Relaxed point defects in SiC (P63mc)

Each is one defect in a periodic cell, named by the atoms that it adds and removes. Nearby atoms may have rearranged, and its site needn't be the most stable one. Unless it was free, the lattice is the bulk crystal's, which may come from another functional.

P in place of one C atom (C53PSi54, charge -1), loosely relaxed in HSE06:
108
Lattice="9.2355 0 0 4.6177 7.9982 0 0 0 15.1058" pbc="T T T"
Si 1.549 2.665 0.032
Si 4.612 2.656 0.001
Si 7.675 2.667 0.035
Si 3.073 5.323 -0.002
Si 6.151 5.322 0.002
Si 9.229 5.322 -0.001
Si 4.614 7.969 0.035
Si 7.69 7.987 -0.001
Si 10.769 7.988 0.002
C 3.081 1.767 0.646
C 6.148 1.768 0.646
C 9.234 1.771 0.644
C 4.614 4.437 0.635
C 7.693 4.444 0.65
C 10.772 4.443 0.646
C 9.232 7.102 0.636
C 12.306 7.099 0.646
C 6.16 7.099 0.651
Si 3.085 1.779 2.528
Si 6.158 1.778 2.528
Si 9.238 1.78 2.533
Si 4.621 4.446 2.522
Si 7.698 4.448 2.532
Si 10.779 4.449 2.528
Si 6.162 7.11 2.533
Si 9.239 7.113 2.523
Si 12.314 7.111 2.529
C 4.624 0.895 3.147
C 3.086 3.561 3.148
C 6.161 3.56 3.149
C 9.243 3.562 3.15
C 4.622 6.226 3.148
C 7.704 6.227 3.148
C 10.781 6.227 3.147
C 1.546 0.896 3.15
C 7.702 0.895 3.15
Si 1.554 0.903 5.042
Si 4.63 0.904 5.034
Si 7.707 0.904 5.04
Si 3.091 3.57 5.041
Si 6.168 3.57 5.04
Si 9.249 3.572 5.042
Si 4.629 6.235 5.04
Si 7.709 6.237 5.036
Si 10.787 6.235 5.033
C 3.101 0.017 5.642
C 6.168 0.016 5.64
C 9.252 5.358 5.642
C 0.015 0.018 5.654
C 1.556 2.685 5.655
C 4.633 2.685 5.655
C 7.711 2.686 5.653
C 3.094 5.351 5.655
C 6.172 5.351 5.653
Si 0.01 0.005 7.549
Si 6.151 0.001 7.528
Si 7.702 2.68 7.548
Si 9.238 5.358 7.541
Si 7.717 7.994 7.54
Si 1.548 2.675 7.558
Si 4.629 2.676 7.557
Si 3.088 5.345 7.556
Si 6.17 5.345 7.552
C 1.563 0.883 8.127
C 7.68 0.884 8.136
C 9.24 3.579 8.125
C 4.627 0.895 8.172
C 3.087 3.563 8.178
C 6.162 3.562 8.181
C 4.624 6.227 8.181
C 7.698 6.224 8.16
C 10.783 6.229 8.169
Si 1.781 0.743 9.965
Si 7.49 0.763 9.985
Si 9.236 3.828 9.963
Si 7.72 6.227 10.048
Si 4.607 0.874 10.069
Si 3.079 3.547 10.07
Si 6.144 3.55 10.07
Si 4.613 6.203 10.071
Si 10.759 6.21 10.067
C 3.108 1.775 10.707
C 6.122 1.774 10.694
P 9.253 1.777 10.676
C 4.613 4.43 10.693
C 7.66 4.461 10.703
C 10.799 4.458 10.705
C 6.161 7.055 10.703
C 9.239 7.105 10.705
C 12.301 7.064 10.695
Si 3.079 1.761 12.585
Si 6.145 1.758 12.58
Si 4.61 4.429 12.574
Si 7.679 4.431 12.586
Si 10.771 4.435 12.584
Si 6.146 7.083 12.586
Si 9.233 7.099 12.577
Si 12.302 7.092 12.58
Si 9.22 1.758 12.838
C 4.608 2.648 13.219
C 6.146 5.312 13.223
C 9.222 5.313 13.215
C 12.301 5.314 13.218
C 7.681 7.977 13.215
C 10.764 7.98 13.22
C 1.55 2.659 13.259
C 7.659 2.663 13.262
C 4.608 7.95 13.261

V in place of one Si atom (C54Si53V, atomic moments summing to 0.9 μB), loosely relaxed in HSE06:
108
Lattice="9.2355 0 0 4.6177 7.9982 0 0 0 15.1058" pbc="T T T"
Si 7.699 2.667 -0.001
V 13.836 7.984 0.004
C 3.086 1.783 0.625
C 6.161 1.778 0.624
C 4.619 4.448 0.624
C 7.694 4.442 0.628
C 10.771 4.437 0.625
C 9.229 7.109 0.624
C 12.241 7.07 0.635
C 9.254 1.834 0.665
C 6.22 7.098 0.662
Si 3.084 1.781 2.515
Si 6.16 1.779 2.514
Si 9.243 1.789 2.535
Si 4.62 4.447 2.514
Si 7.701 4.447 2.517
Si 10.776 4.446 2.515
Si 6.17 7.112 2.534
Si 9.238 7.111 2.515
Si 12.311 7.109 2.523
C 4.624 0.892 3.141
C 7.702 0.893 3.142
C 3.084 3.561 3.141
C 6.163 3.56 3.139
C 4.623 6.227 3.141
C 10.777 6.223 3.149
C 1.549 0.896 3.152
C 9.241 3.568 3.156
C 7.709 6.221 3.155
Si 1.55 0.898 5.037
Si 4.627 0.896 5.031
Si 7.704 0.896 5.033
Si 3.087 3.563 5.031
Si 6.164 3.562 5.03
Si 9.244 3.566 5.039
Si 4.626 6.228 5.032
Si 7.708 6.227 5.038
Si 10.781 6.227 5.036
C 0.012 0.01 5.654
C 3.091 0.01 5.657
C 6.168 0.01 5.655
C 1.551 2.678 5.657
C 4.629 2.676 5.654
C 7.707 2.677 5.654
C 3.09 5.343 5.654
C 6.168 5.341 5.653
C 9.247 5.342 5.661
Si 0.006 0.005 7.548
Si 3.085 0.006 7.549
Si 6.163 0.006 7.548
Si 1.546 2.672 7.55
Si 4.624 2.671 7.549
Si 7.701 2.671 7.547
Si 3.085 5.338 7.548
Si 6.163 5.337 7.547
Si 9.241 5.338 7.548
C 1.543 0.892 8.179
C 4.622 0.892 8.18
C 7.699 0.892 8.178
C 3.083 3.559 8.18
C 6.16 3.558 8.179
C 9.238 3.559 8.175
C 4.622 6.223 8.178
C 7.7 6.223 8.175
C 10.777 6.223 8.174
Si 1.538 0.889 10.067
Si 4.618 0.889 10.068
Si 7.696 0.888 10.066
Si 3.078 3.555 10.068
Si 6.157 3.555 10.067
Si 9.234 3.555 10.062
Si 4.617 6.221 10.066
Si 7.696 6.22 10.062
Si 10.772 6.219 10.06
C 3.075 1.775 10.694
C 6.155 1.775 10.695
C 9.231 1.781 10.687
C 4.615 4.442 10.694
C 7.694 4.441 10.691
C 10.769 4.441 10.689
C 6.159 7.104 10.686
C 9.232 7.105 10.689
C 12.304 7.103 10.684
Si 3.072 1.772 12.582
Si 6.15 1.772 12.583
Si 9.223 1.773 12.577
Si 4.61 4.438 12.582
Si 7.69 4.438 12.581
Si 10.765 4.433 12.578
Si 6.149 7.097 12.575
Si 9.224 7.104 12.578
Si 12.296 7.096 12.57
C 13.834 7.982 13.139
C 4.609 2.659 13.208
C 7.687 2.659 13.209
C 10.762 2.655 13.204
C 6.149 5.322 13.209
C 9.226 5.324 13.205
C 12.298 5.318 13.202
C 7.683 7.989 13.202
C 10.758 7.988 13.201
Si 3.082 0.006 15.095
Si 6.135 0.001 15.093
Si 1.543 2.664 15.098
Si 4.62 2.667 15.102
Si 3.067 5.313 15.095
Si 6.16 5.331 15.104
Si 9.231 5.328 15.1

V in place of one Si atom (C54Si53V, charge -3), loosely relaxed in HSE06:
108
Lattice="9.2355 0 0 4.6177 7.9982 0 0 0 15.1058" pbc="T T T"
Si 7.713 2.67 0.002
Si 6.167 5.338 0.007
Si 12.301 5.332 0.001
C 3.072 1.775 0.62
C 6.157 1.778 0.615
C 4.616 4.44 0.616
C 7.696 4.445 0.619
C 10.777 4.438 0.626
C 9.235 7.111 0.625
C 9.23 1.894 0.671
C 6.245 7.052 0.67
C 12.228 7.056 0.663
Si 3.083 1.787 2.506
Si 6.164 1.787 2.5
Si 9.234 1.795 2.503
Si 4.622 4.459 2.5
Si 7.702 4.458 2.506
Si 10.78 4.463 2.514
Si 6.161 7.112 2.501
Si 9.245 7.117 2.514
Si 12.312 7.113 2.501
C 1.548 0.905 3.139
C 4.625 0.904 3.136
C 7.7 0.902 3.14
C 3.085 3.569 3.135
C 6.166 3.571 3.133
C 4.624 6.231 3.145
C 9.243 3.579 3.156
C 7.711 6.235 3.159
C 10.775 6.235 3.163
Si 1.552 0.906 5.016
Si 4.627 0.902 5.018
Si 7.703 0.904 5.017
Si 3.086 3.57 5.017
Si 6.167 3.57 5.017
Si 9.246 3.578 5.025
Si 4.625 6.233 5.021
Si 7.715 6.234 5.028
Si 10.777 6.233 5.03
C 0.013 0.018 5.647
C 3.091 0.018 5.65
C 1.552 2.683 5.648
C 4.632 2.683 5.648
C 7.708 2.684 5.647
C 6.171 5.349 5.648
C 6.17 0.018 5.652
C 3.09 5.347 5.653
C 9.247 5.347 5.663
Si 3.083 0.013 7.548
Si 9.242 0.016 7.544
Si 4.624 2.682 7.55
Si 7.704 2.683 7.543
Si 10.778 2.681 7.546
Si 9.239 5.346 7.549
Si 6.165 5.35 7.544
Si 6.163 0.014 7.55
Si 12.32 5.347 7.55
C 1.542 0.903 8.165
C 4.621 0.902 8.17
C 7.699 0.905 8.171
C 3.08 3.567 8.17
C 6.162 3.571 8.174
C 9.237 3.571 8.164
C 4.622 6.235 8.172
C 7.702 6.233 8.166
C 10.774 6.231 8.164
Si 1.539 0.885 10.058
Si 4.619 0.887 10.063
Si 7.697 0.883 10.065
Si 3.08 3.552 10.064
Si 6.154 3.552 10.069
Si 9.239 3.558 10.052
Si 4.615 6.219 10.067
Si 7.703 6.218 10.053
Si 10.771 6.216 10.053
C 3.074 1.768 10.687
C 6.155 1.769 10.684
C 9.234 1.785 10.664
C 4.614 4.435 10.687
C 7.696 4.436 10.681
C 10.772 4.436 10.683
C 6.169 7.092 10.664
C 9.233 7.102 10.684
C 12.297 7.093 10.662
Si 9.218 1.738 12.563
Si 3.065 1.751 12.581
Si 6.157 1.751 12.578
Si 4.611 4.425 12.581
Si 7.683 4.418 12.575
Si 10.768 4.417 12.578
Si 6.133 7.081 12.56
Si 9.225 7.087 12.578
Si 12.314 7.087 12.553
C 4.599 7.961 13.059
C 1.522 2.633 13.198
C 4.608 2.635 13.203
C 7.687 2.638 13.205
C 3.064 5.301 13.204
C 6.148 5.301 13.21
C 9.224 5.302 13.201
C 7.679 7.965 13.2
C 10.762 7.965 13.201
Si 4.612 2.657 15.1
Si 10.748 2.659 15.099
Si 9.229 5.321 15.099
Si 7.684 7.975 15.101
Si 10.773 7.981 15.103
V 13.846 7.994 15.075

V in place of one Si atom (C54Si53V, charge -2, atomic moments summing to 2.1 μB), relaxed in HSE06:
108
Lattice="9.2355 0 0 4.6177 7.9982 0 0 0 15.1058" pbc="T T T"
Si 4.613 2.659 0.005
Si 7.712 2.67 0.012
Si 10.75 2.661 0.004
Si 6.169 5.336 0.014
Si 9.229 5.324 0.004
Si 12.297 5.333 0.01
Si 7.681 7.977 0.005
Si 10.773 7.977 0.009
V 13.841 7.987 0.005
C 3.075 1.774 0.621
C 6.157 1.774 0.617
C 4.616 4.442 0.617
C 7.693 4.44 0.619
C 10.774 4.436 0.623
C 9.23 7.111 0.624
C 9.231 1.898 0.67
C 6.254 7.043 0.675
C 12.209 7.042 0.678
Si 3.079 1.781 2.509
Si 6.165 1.78 2.504
Si 9.232 1.783 2.501
Si 7.701 4.45 2.506
Si 4.621 4.451 2.504
Si 10.775 4.453 2.514
Si 6.157 7.107 2.504
Si 9.241 7.11 2.516
Si 12.311 7.107 2.507
C 1.547 0.897 3.144
C 4.624 0.897 3.136
C 7.697 0.894 3.148
C 3.083 3.562 3.136
C 6.164 3.563 3.136
C 4.62 6.221 3.148
C 9.241 3.568 3.16
C 7.708 6.227 3.16
C 10.771 6.225 3.165
Si 1.552 0.901 5.018
Si 4.626 0.896 5.016
Si 7.702 0.9 5.02
Si 3.084 3.565 5.016
Si 6.167 3.565 5.017
Si 9.246 3.572 5.026
Si 4.627 6.227 5.019
Si 7.713 6.23 5.026
Si 10.774 6.226 5.028
C 0.012 0.013 5.655
C 3.091 0.013 5.658
C 6.168 0.012 5.658
C 1.551 2.679 5.658
C 4.63 2.679 5.653
C 7.709 2.681 5.658
C 3.089 5.344 5.657
C 6.172 5.344 5.659
C 9.244 5.343 5.67
Si 0.008 0.009 7.544
Si 3.086 0.009 7.545
Si 6.163 0.008 7.545
Si 1.546 2.674 7.545
Si 4.624 2.674 7.544
Si 7.704 2.675 7.546
Si 3.084 5.34 7.545
Si 6.166 5.341 7.546
Si 9.242 5.34 7.544
C 1.545 0.896 8.18
C 4.622 0.895 8.185
C 7.7 0.895 8.181
C 3.084 3.561 8.184
C 6.161 3.56 8.185
C 9.241 3.565 8.177
C 4.622 6.226 8.18
C 7.705 6.227 8.177
C 10.775 6.225 8.176
Si 1.538 0.889 10.072
Si 4.619 0.889 10.076
Si 7.7 0.889 10.073
Si 3.079 3.555 10.076
Si 6.159 3.556 10.077
Si 9.237 3.559 10.063
Si 4.619 6.224 10.073
Si 7.701 6.22 10.063
Si 10.772 6.22 10.062
C 3.076 1.774 10.699
C 6.156 1.774 10.699
C 9.234 1.792 10.673
C 4.616 4.441 10.698
C 7.697 4.442 10.694
C 10.771 4.443 10.693
C 6.17 7.098 10.674
C 9.234 7.105 10.693
C 12.298 7.098 10.673
Si 3.067 1.766 12.6
Si 6.156 1.765 12.6
Si 9.227 1.754 12.576
Si 4.611 4.439 12.599
Si 7.687 4.433 12.594
Si 10.769 4.433 12.593
Si 6.136 7.105 12.576
Si 9.227 7.102 12.594
Si 12.319 7.107 12.574
C 13.841 7.986 13.052
C 4.608 2.653 13.208
C 7.689 2.654 13.206
C 10.761 2.654 13.203
C 6.149 5.32 13.207
C 9.226 5.32 13.205
C 12.301 5.32 13.206
C 7.684 7.982 13.205
C 10.765 7.981 13.207

As in place of one C atom (AsC53Si54, charge +1), loosely relaxed in r2SCAN:
108
Lattice="9.2355 0 0 4.6177 7.9982 0 0 0 15.1058" pbc="T T T"
Si 1.563 2.676 0.043
Si 4.614 2.661 0.004
Si 7.665 2.678 0.043
Si 3.076 5.326 0.004
Si 6.152 5.326 0.004
Si 9.232 5.327 0.007
Si 4.615 7.96 0.043
Si 7.693 7.992 0.007
Si 10.772 7.993 0.006
C 3.086 1.77 0.641
C 6.148 1.771 0.641
C 9.234 1.774 0.618
C 4.616 4.44 0.628
C 7.694 4.449 0.641
C 10.774 4.449 0.641
C 6.163 7.1 0.641
C 9.235 7.106 0.625
C 12.306 7.101 0.64
Si 3.085 1.776 2.522
Si 6.156 1.776 2.522
Si 9.238 1.778 2.518
Si 4.62 4.443 2.518
Si 7.699 4.448 2.523
Si 10.777 4.448 2.522
Si 6.163 7.108 2.522
Si 9.238 7.11 2.514
Si 12.314 7.107 2.522
C 1.544 0.891 3.138
C 4.623 0.89 3.137
C 7.702 0.891 3.137
C 3.083 3.557 3.14
C 6.162 3.557 3.14
C 9.241 3.556 3.138
C 4.623 6.223 3.139
C 7.702 6.223 3.138
C 10.779 6.223 3.137
Si 1.548 0.894 5.021
Si 4.626 0.895 5.011
Si 7.705 0.894 5.021
Si 3.089 3.56 5.023
Si 6.164 3.561 5.023
Si 9.244 3.559 5.022
Si 4.626 6.224 5.023
Si 7.705 6.226 5.012
Si 10.784 6.226 5.011
C 0.012 0.007 5.646
C 3.097 0.004 5.626
C 6.162 0.004 5.626
C 1.551 2.674 5.646
C 4.629 2.672 5.649
C 7.707 2.674 5.646
C 3.089 5.34 5.649
C 6.17 5.341 5.648
C 9.248 5.348 5.626
Si 1.555 2.675 7.53
Si 4.625 2.669 7.536
Si 7.694 2.676 7.528
Si 3.085 5.336 7.536
Si 6.165 5.337 7.536
Si 9.243 5.358 7.496
Si 4.625 7.991 7.528
Si 7.722 7.992 7.496
Si 10.764 7.992 7.496
C 1.571 0.873 8.124
C 7.675 0.876 8.123
C 9.238 3.59 8.124
C 4.623 0.887 8.166
C 3.083 3.557 8.174
C 6.161 3.557 8.174
C 4.623 6.222 8.174
C 7.705 6.225 8.167
C 10.777 6.225 8.167
Si 1.756 0.758 9.965
Si 7.485 0.764 9.964
Si 9.233 3.807 9.965
Si 4.619 0.89 10.06
Si 3.085 3.556 10.056
Si 6.15 3.557 10.056
Si 4.619 6.21 10.055
Si 7.697 6.22 10.059
Si 10.778 6.219 10.06
C 3.116 1.773 10.693
C 6.116 1.777 10.691
As 9.238 1.776 10.722
C 4.615 4.439 10.695
C 7.672 4.472 10.693
C 10.793 4.474 10.693
C 6.171 7.07 10.694
C 9.234 7.106 10.688
C 12.297 7.07 10.691
Si 3.08 1.765 12.595
Si 6.146 1.767 12.594
Si 4.613 4.436 12.587
Si 7.692 4.445 12.595
Si 10.768 4.446 12.595
Si 6.16 7.099 12.596
Si 9.231 7.103 12.586
Si 12.302 7.099 12.594
Si 9.23 1.77 12.915
C 4.61 2.656 13.21
C 6.149 5.323 13.21
C 9.227 5.324 13.212
C 12.306 5.322 13.21
C 7.689 7.988 13.212
C 10.767 7.99 13.21
C 1.563 2.676 13.265
C 7.656 2.677 13.265
C 4.61 7.95 13.265

As in place of one C atom (AsC53Si54, charge -1), loosely relaxed in r2SCAN:
108
Lattice="9.2355 0 0 4.6177 7.9982 0 0 0 15.1058" pbc="T T T"
Si 1.548 2.665 0.033
Si 7.664 2.667 0.031
Si 4.607 7.961 0.031
C 3.078 1.765 0.639
C 6.142 1.766 0.64
C 9.227 1.768 0.634
C 4.609 4.434 0.627
C 7.687 4.442 0.644
C 10.766 4.443 0.64
C 6.155 7.096 0.643
C 9.227 7.101 0.626
C 12.299 7.096 0.64
Si 3.08 1.775 2.519
Si 6.153 1.775 2.52
Si 9.235 1.777 2.524
Si 4.616 4.442 2.512
Si 7.696 4.447 2.524
Si 10.773 4.446 2.52
Si 6.159 7.108 2.523
Si 9.233 7.109 2.513
Si 12.31 7.107 2.52
C 1.541 0.891 3.143
C 4.619 0.891 3.136
C 7.698 0.891 3.14
C 3.08 3.557 3.138
C 6.157 3.558 3.138
C 9.238 3.557 3.144
C 4.619 6.222 3.138
C 7.698 6.224 3.141
C 10.776 6.223 3.136
Si 1.55 0.897 5.034
Si 4.623 0.897 5.018
Si 7.701 0.896 5.03
Si 3.086 3.564 5.029
Si 6.162 3.564 5.028
Si 9.244 3.567 5.035
Si 4.623 6.228 5.028
Si 7.707 6.232 5.025
Si 10.78 6.229 5.019
C 0.01 0.01 5.642
C 3.099 0.01 5.634
C 6.159 0.008 5.625
C 1.553 2.68 5.645
C 4.627 2.677 5.646
C 7.704 2.679 5.642
C 3.088 5.344 5.646
C 6.167 5.345 5.643
C 9.249 5.354 5.635
Si 0.006 0.003 7.536
Si 1.541 2.67 7.546
Si 4.624 2.672 7.548
Si 7.699 2.674 7.536
Si 3.084 5.34 7.547
Si 6.165 5.34 7.541
Si 9.234 5.351 7.532
Si 7.71 7.99 7.53
Si 10.766 7.995 7.509
C 1.559 0.878 8.111
C 7.672 0.877 8.12
C 9.235 3.576 8.11
C 7.691 6.219 8.144
C 4.624 0.891 8.158
C 3.081 3.558 8.171
C 6.159 3.557 8.175
C 4.619 6.225 8.176
C 10.78 6.227 8.156
Si 1.813 0.712 9.942
Si 9.225 3.879 9.939
Si 7.465 0.75 9.965
Si 7.719 6.228 10.036
Si 4.597 0.873 10.059
Si 3.072 3.546 10.064
Si 6.139 3.545 10.067
Si 4.605 6.202 10.068
Si 10.75 6.204 10.057
C 3.109 1.775 10.7
C 6.107 1.769 10.685
As 9.25 1.783 10.664
C 4.605 4.427 10.683
C 7.645 4.471 10.698
C 10.797 4.462 10.7
C 6.16 7.041 10.696
C 9.238 7.108 10.703
C 12.288 7.057 10.684
Si 3.07 1.762 12.578
Si 6.142 1.76 12.572
Si 4.605 4.427 12.566
Si 7.67 4.429 12.58
Si 10.766 4.431 12.579
Si 6.138 7.082 12.578
Si 9.227 7.097 12.574
Si 12.299 7.091 12.571
Si 9.217 1.757 12.858
C 4.602 2.645 13.21
C 6.139 5.312 13.217
C 9.216 5.309 13.208
C 12.296 5.314 13.211
C 7.674 7.978 13.207
C 10.761 7.981 13.212
C 1.545 2.659 13.265
C 7.654 2.662 13.263
C 4.601 7.945 13.262
Si 4.608 2.654 15.097
Si 6.146 5.32 15.1
Si 9.222 5.319 15.099
Si 12.303 5.321 15.098
Si 7.684 7.984 15.099
Si 10.764 7.987 15.1

As in place of one C atom (AsC53Si54, atomic moments summing to 0.2 μB), loosely relaxed in r2SCAN:
108
Lattice="9.2355 0 0 4.6177 7.9982 0 0 0 15.1058" pbc="T T T"
Si 1.559 2.673 0.038
Si 7.667 2.675 0.037
Si 6.152 5.324 0.001
Si 9.229 5.325 0.001
Si 4.614 7.961 0.037
Si 7.691 7.99 0.001
Si 10.77 7.991 -0.001
C 3.085 1.769 0.642
C 6.148 1.77 0.641
C 9.233 1.773 0.626
C 4.615 4.438 0.628
C 7.693 4.447 0.645
C 10.773 4.448 0.642
C 6.161 7.099 0.644
C 9.234 7.105 0.627
C 12.305 7.1 0.641
Si 3.085 1.777 2.522
Si 6.157 1.777 2.522
Si 9.239 1.778 2.521
Si 4.621 4.444 2.516
Si 7.7 4.449 2.526
Si 10.778 4.449 2.523
Si 6.164 7.108 2.525
Si 9.238 7.11 2.515
Si 12.314 7.108 2.522
C 1.545 0.893 3.142
C 4.624 0.892 3.138
C 7.702 0.893 3.139
C 3.085 3.559 3.14
C 6.162 3.559 3.141
C 9.242 3.558 3.142
C 4.624 6.223 3.141
C 7.703 6.225 3.143
C 10.78 6.225 3.139
Si 1.552 0.897 5.029
Si 4.627 0.897 5.017
Si 7.706 0.896 5.026
Si 3.09 3.563 5.028
Si 6.166 3.564 5.028
Si 9.246 3.565 5.03
Si 4.628 6.228 5.028
Si 7.708 6.23 5.022
Si 10.785 6.229 5.018
C 0.014 0.01 5.646
C 3.101 0.008 5.633
C 6.163 0.008 5.626
C 1.555 2.678 5.647
C 4.631 2.676 5.649
C 7.708 2.678 5.646
C 3.091 5.344 5.649
C 6.171 5.344 5.649
C 9.251 5.352 5.634
Si 0.01 -0.001 7.535
Si 1.55 2.674 7.539
Si 4.627 2.672 7.544
Si 7.7 2.677 7.535
Si 3.086 5.339 7.544
Si 6.168 5.34 7.542
Si 9.241 5.355 7.517
Si 7.717 7.993 7.515
Si 10.768 7.995 7.504
C 1.567 0.878 8.118
C 7.676 0.877 8.123
C 9.24 3.583 8.117
C 4.627 0.89 8.163
C 3.085 3.558 8.173
C 6.162 3.558 8.176
C 4.623 6.225 8.176
C 7.701 6.224 8.156
C 10.781 6.228 8.162
Si 1.787 0.736 9.955
Si 7.48 0.76 9.965
Si 9.231 3.848 9.953
Si 7.712 6.225 10.049
Si 4.609 0.883 10.06
Si 3.082 3.552 10.061
Si 6.147 3.552 10.063
Si 4.614 6.208 10.063
Si 10.766 6.211 10.059
C 3.114 1.776 10.697
C 6.114 1.774 10.688
As 9.245 1.782 10.692
C 4.613 4.434 10.689
C 7.659 4.473 10.697
C 10.799 4.468 10.698
C 6.168 7.056 10.696
C 9.24 7.109 10.695
C 12.294 7.065 10.687
Si 3.077 1.765 12.586
Si 6.147 1.766 12.582
Si 4.612 4.434 12.576
Si 7.684 4.439 12.588
Si 10.77 4.44 12.587
Si 6.152 7.093 12.587
Si 9.232 7.102 12.579
Si 12.304 7.097 12.582
Si 9.227 1.766 12.878
C 4.609 2.652 13.21
C 6.147 5.32 13.215
C 9.224 5.319 13.211
C 12.304 5.321 13.211
C 7.685 7.984 13.211
C 10.767 7.987 13.21
C 1.556 2.669 13.266
C 7.658 2.671 13.264
C 4.609 7.951 13.264
Si 4.614 2.659 15.103
Si 3.074 5.325 15.104

As in place of one C atom (AsC53Si54, charge +1), relaxed in HSE06:
108
Lattice="9.2355 0 0 4.6177 7.9982 0 0 0 15.1058" pbc="T T T"
Si 1.563 2.677 0.048
Si 4.614 2.661 0.003
Si 7.665 2.677 0.047
Si 3.075 5.326 0.003
Si 6.153 5.326 0.004
Si 9.232 5.328 0.006
Si 4.615 7.96 0.047
Si 7.694 7.992 0.006
Si 10.771 7.992 0.005
C 3.087 1.77 0.642
C 6.147 1.77 0.641
C 9.234 1.774 0.621
C 4.616 4.44 0.627
C 7.694 4.451 0.641
C 10.774 4.451 0.642
C 6.165 7.1 0.641
C 9.235 7.107 0.626
C 12.305 7.1 0.641
Si 3.085 1.776 2.523
Si 6.156 1.776 2.523
Si 9.238 1.777 2.518
Si 4.62 4.443 2.516
Si 7.698 4.447 2.523
Si 10.778 4.447 2.523
Si 6.162 7.107 2.523
Si 9.238 7.109 2.514
Si 12.314 7.107 2.523
C 1.544 0.891 3.138
C 4.623 0.89 3.136
C 7.702 0.891 3.137
C 3.084 3.557 3.14
C 6.161 3.557 3.14
C 9.241 3.556 3.138
C 4.623 6.222 3.14
C 7.702 6.223 3.137
C 10.779 6.223 3.137
Si 1.548 0.894 5.021
Si 4.627 0.895 5.011
Si 7.705 0.894 5.021
Si 3.089 3.561 5.024
Si 6.164 3.561 5.024
Si 9.244 3.56 5.021
Si 4.626 6.224 5.024
Si 7.704 6.226 5.011
Si 10.785 6.226 5.011
C 0.012 0.007 5.645
C 3.097 0.004 5.624
C 6.162 0.004 5.624
C 1.551 2.674 5.646
C 4.629 2.672 5.648
C 7.707 2.674 5.645
C 3.089 5.341 5.648
C 6.17 5.341 5.648
C 9.247 5.348 5.624
Si 1.556 2.675 7.529
Si 4.625 2.669 7.535
Si 7.693 2.677 7.528
Si 3.084 5.336 7.535
Si 6.165 5.337 7.535
Si 9.243 5.359 7.494
Si 4.625 7.989 7.528
Si 7.724 7.991 7.494
Si 10.764 7.992 7.494
C 1.572 0.872 8.119
C 7.675 0.875 8.119
C 9.239 3.591 8.119
C 4.623 0.887 8.166
C 3.084 3.557 8.174
C 6.16 3.557 8.173
C 4.622 6.22 8.173
C 7.705 6.225 8.166
C 10.776 6.225 8.166
Si 1.768 0.751 9.958
Si 7.473 0.757 9.957
Si 9.233 3.82 9.958
Si 4.62 0.89 10.059
Si 3.085 3.556 10.055
Si 6.151 3.558 10.054
Si 4.619 6.21 10.054
Si 7.698 6.22 10.058
Si 10.778 6.219 10.059
C 3.117 1.773 10.693
C 6.116 1.778 10.692
As 9.238 1.778 10.727
C 4.615 4.439 10.695
C 7.671 4.472 10.695
C 10.793 4.475 10.694
C 6.171 7.069 10.694
C 9.235 7.106 10.688
C 12.297 7.069 10.693
Si 3.079 1.765 12.596
Si 6.146 1.766 12.595
Si 4.612 4.436 12.587
Si 7.693 4.445 12.597
Si 10.768 4.445 12.596
Si 6.16 7.1 12.597
Si 9.231 7.103 12.586
Si 12.302 7.1 12.596
Si 9.23 1.77 12.932
C 4.609 2.656 13.209
C 6.149 5.322 13.21
C 9.227 5.324 13.211
C 12.305 5.322 13.209
C 7.689 7.988 13.211
C 10.767 7.988 13.21
C 1.565 2.676 13.269
C 7.654 2.677 13.269
C 4.61 7.948 13.269
